Relaxed structures: P213 PtAl(100) on P-6m2 WC(11-20)

3 cells of PtAl(100) on 5 of WC(11-20), with [010] along [1-100]; the film is strained by +3.3% and −3.0% in the plane and +0.1% along its normal. The learned potential PET-MAD placed the film on the substrate, for up to three pairs of terminations. DFT then relaxed up to 6 Å on each side of the interface, with the rest of the substrate held and the rest of the film rigid, and the same atoms of each slab alone.

The interface (30 Al, 40 C, 30 Pt and 40 W atoms), relaxed in r2SCAN+rVV10:
140
Lattice="0 5.0315 0 -14.1644 0 0 0 0 35.84" pbc="T T F"
W -11.332 2.423 6.635
W -8.499 2.423 6.635
W -5.666 2.423 6.635
W -2.833 2.423 6.635
W 0 2.423 6.635
C -12.747 0.961 6.668
C -9.914 0.961 6.668
C -7.081 0.961 6.668
C -4.248 0.961 6.668
C -1.415 0.961 6.668
W -11.331 0.006 7.932
W -8.498 0.006 7.932
W -5.665 0.006 7.932
W -2.832 0.006 7.932
W 0.001 0.006 7.932
C -12.749 3.365 7.964
C -9.916 3.365 7.964
C -7.083 3.365 7.964
C -4.25 3.365 7.964
C -1.417 3.365 7.964
C -12.75 0.836 9.433
C -9.917 0.836 9.433
C -7.084 0.836 9.433
C -4.251 0.836 9.433
C -1.418 0.836 9.433
W -11.332 2.526 9.433
W -8.499 2.526 9.433
W -5.666 2.526 9.433
W -2.833 2.526 9.433
W 0 2.526 9.433
W -11.331 0 10.878
W -8.498 0 10.878
W -5.665 0 10.878
W -2.832 0 10.878
W 0.001 0 10.878
C -12.75 3.351 10.882
C -9.917 3.351 10.882
C -7.084 3.351 10.882
C -4.252 3.351 10.882
C -1.419 3.351 10.882
C -12.75 0.837 12.329
C -9.915 0.838 12.329
C -7.085 0.842 12.325
C -4.248 0.841 12.323
C -1.415 0.839 12.328
W -11.333 2.513 12.341
W -8.501 2.514 12.338
W -5.667 2.516 12.334
W -2.833 2.514 12.339
W 0.001 2.513 12.341
W -8.504 0.006 13.784
W -2.83 0.001 13.775
C -12.746 3.345 13.796
C -9.915 3.349 13.789
C -1.421 3.349 13.79
C -7.089 3.358 13.777
C -4.246 3.354 13.78
W -11.331 5.023 13.767
W -5.666 5.03 13.757
W -0.004 5.03 13.782
C -12.754 0.841 15.237
C -4.226 0.848 15.223
C -7.107 0.852 15.24
W -5.673 2.531 15.241
C -9.905 0.836 15.254
C -1.425 0.837 15.26
W -11.323 2.508 15.258
W -8.5 2.527 15.26
W -2.833 2.517 15.264
W -0.007 2.516 15.255
C -7.078 3.514 16.507
C -12.761 3.414 16.635
C -4.301 3.448 16.594
C -9.903 3.461 16.574
C -1.4 3.456 16.55
W -11.365 4.965 16.579
W -5.644 5.025 16.566
W -14.136 5.012 16.663
W -8.489 5.018 16.718
W -2.864 4.97 16.667
Al -5.401 3.127 18.426
Al -1.023 3.326 18.549
Al -10.088 3.423 18.597
Pt -6.519 0.959 18.746
Pt -1.718 0.96 18.753
Pt -11.079 1.093 18.767
Pt -12.689 3.45 18.797
Al -4.103 0.783 19.428
Al -13.479 0.908 19.426
Pt -7.773 3.452 19.503
Al -8.792 0.894 19.58
Pt -3.214 3.392 19.661
Pt -5.536 2.433 21.038
Pt -0.73 2.508 20.995
Pt -10.27 2.584 21.031
Al -11.18 4.972 21.009
Al -6.414 4.941 21.08
Al -1.69 4.978 21.059
Al -12.608 2.544 21.928
Pt -13.489 5.016 21.926
Al -7.906 2.493 21.951
Al -3.175 2.455 21.985
Pt -8.798 5.016 21.985
Pt -4.074 4.99 21.989
Al -5.549 3.424 23.45
Al -0.817 3.45 23.437
Pt -6.434 0.932 23.468
Pt -1.698 0.943 23.466
Pt -11.167 0.964 23.456
Al -10.283 3.466 23.46
Al -13.505 0.921 24.397
Al -8.784 0.921 24.397
Al -4.062 0.921 24.397
Pt -12.622 3.448 24.383
Pt -7.9 3.448 24.383
Pt -3.179 3.448 24.383
Pt -10.263 2.5 25.877
Pt -5.541 2.5 25.877
Pt -0.82 2.5 25.877
Al -11.16 5.013 25.874
Al -6.439 5.013 25.874
Al -1.717 5.013 25.874
Al -12.627 2.471 26.828
Al -7.906 2.471 26.828
Al -3.184 2.471 26.828
Pt -13.534 5.002 26.758
Pt -8.813 5.002 26.758
Pt -4.091 5.002 26.758
Pt -11.146 0.887 28.322
Pt -6.424 0.887 28.322
Pt -1.703 0.887 28.322
Al -10.288 3.4 28.376
Al -5.567 3.4 28.376
Al -0.845 3.4 28.376
Pt -12.67 3.43 29.14
Pt -7.948 3.43 29.14
Pt -3.227 3.43 29.14
Al -13.498 0.962 29.193
Al -8.777 0.962 29.193
Al -4.055 0.962 29.193

The strained slab of P213 PtAl(100) alone (30 Al and 30 Pt atoms), relaxed in r2SCAN+rVV10:
60
Lattice="0 5.0315 0 -14.1644 0 0 0 0 24" pbc="T T F"
Pt -11.112 0.871 6.822
Pt -6.39 0.871 6.822
Pt -1.669 0.871 6.822
Al -10.267 3.481 6.783
Al -5.545 3.481 6.783
Al -0.824 3.481 6.783
Al -13.473 0.843 7.552
Al -8.752 0.843 7.552
Al -4.03 0.843 7.552
Pt -12.63 3.354 7.623
Pt -7.908 3.354 7.624
Pt -3.187 3.354 7.624
Al -11.152 4.933 9.122
Al -6.431 4.933 9.122
Al -1.709 4.933 9.122
Pt -10.243 2.444 9.164
Pt -5.521 2.444 9.164
Pt -0.8 2.444 9.164
Al -12.618 2.43 10.043
Al -7.896 2.43 10.043
Al -3.175 2.43 10.043
Pt -13.514 4.96 10.037
Pt -8.792 4.96 10.037
Pt -4.071 4.96 10.037
Al -10.264 3.383 11.54
Al -5.543 3.383 11.54
Al -0.822 3.383 11.54
Pt -11.147 0.865 11.555
Pt -6.426 0.865 11.555
Pt -1.704 0.865 11.555
Al -13.5 0.853 12.476
Al -8.779 0.853 12.476
Al -4.057 0.853 12.476
Pt -12.617 3.38 12.463
Pt -7.895 3.38 12.463
Pt -3.174 3.38 12.463
Pt -10.258 2.433 13.957
Pt -5.536 2.433 13.957
Pt -0.815 2.433 13.957
Al -11.155 4.945 13.954
Al -6.434 4.945 13.954
Al -1.712 4.945 13.954
Pt -13.53 4.934 14.838
Pt -8.808 4.934 14.838
Pt -4.087 4.934 14.838
Al -12.622 2.403 14.907
Al -7.901 2.403 14.907
Al -3.179 2.403 14.907
Pt -11.141 0.82 16.402
Pt -6.419 0.82 16.402
Pt -1.698 0.82 16.402
Al -10.283 3.332 16.455
Al -5.562 3.332 16.455
Al -0.84 3.332 16.455
Pt -12.665 3.362 17.22
Pt -7.943 3.362 17.22
Pt -3.222 3.362 17.22
Al -13.493 0.894 17.272
Al -8.772 0.894 17.272
Al -4.05 0.894 17.272
